Relaxed structures from a DFT study of a 3-layer stack of InSe in AbbA BaaB AbbA stacking; sites lettered from the bottom, anions in capitals

They can include metastable forms, forms that only their symmetry keeps from distorting, and reference structures, such as a clean host or a free molecule. Many lattices were held, and may come from another functional.

A free-standing sheet (6 In and 6 Se atoms), relaxed in r2SCAN+rVV10:
12
Lattice="3.4685 -2.0026 0 3.4685 2.0026 0 0 0 37" pbc="T T F"
Se 0 0 7.316
In 2.312 0 8.596
In 2.312 0 11.384
Se 0 0 12.663
Se 2.312 0 15.827
In 0 0 17.106
In 0 0 19.894
Se 2.312 0 21.173
Se 0 0 24.337
In 2.312 0 25.616
In 2.312 0 28.404
Se 0 0 29.684

A free-standing sheet (6 In and 6 Se atoms), relaxed in rev-vdW-DF2:
12
Lattice="3.4942 -2.0174 0 3.4942 2.0174 0 0 0 37" pbc="T T F"
Se 0 0 7.317
In 2.329 0 8.616
In 2.329 0 11.421
Se 0 0 12.723
Se 2.329 0 15.796
In 0 0 17.097
In 0 0 19.903
Se 2.329 0 21.204
Se 0 0 24.277
In 2.329 0 25.579
In 2.329 0 28.384
Se 0 0 29.683

A free-standing sheet (6 In and 6 Se atoms), relaxed in optB86b-vdW:
12
Lattice="3.4831 -2.011 0 3.4831 2.011 0 0 0 37" pbc="T T F"
Se 0 0 7.312
In 2.322 0 8.616
In 2.322 0 11.415
Se 0 0 12.721
Se 2.322 0 15.794
In 0 0 17.1
In 0 0 19.9
Se 2.322 0 21.206
Se 0 0 24.279
In 2.322 0 25.585
In 2.322 0 28.384
Se 0 0 29.688

A free-standing sheet (6 In and 6 Se atoms), relaxed in LDA:
12
Lattice="3.422 -1.9757 0 3.422 1.9757 0 0 0 37" pbc="T T F"
Se 0 0 7.577
In 2.281 0 8.859
In 2.281 0 11.602
Se 0 0 12.888
Se 2.281 0 15.841
In 0 0 17.128
In 0 0 19.872
Se 2.281 0 21.159
Se 0 0 24.112
In 2.281 0 25.398
In 2.281 0 28.141
Se 0 0 29.423
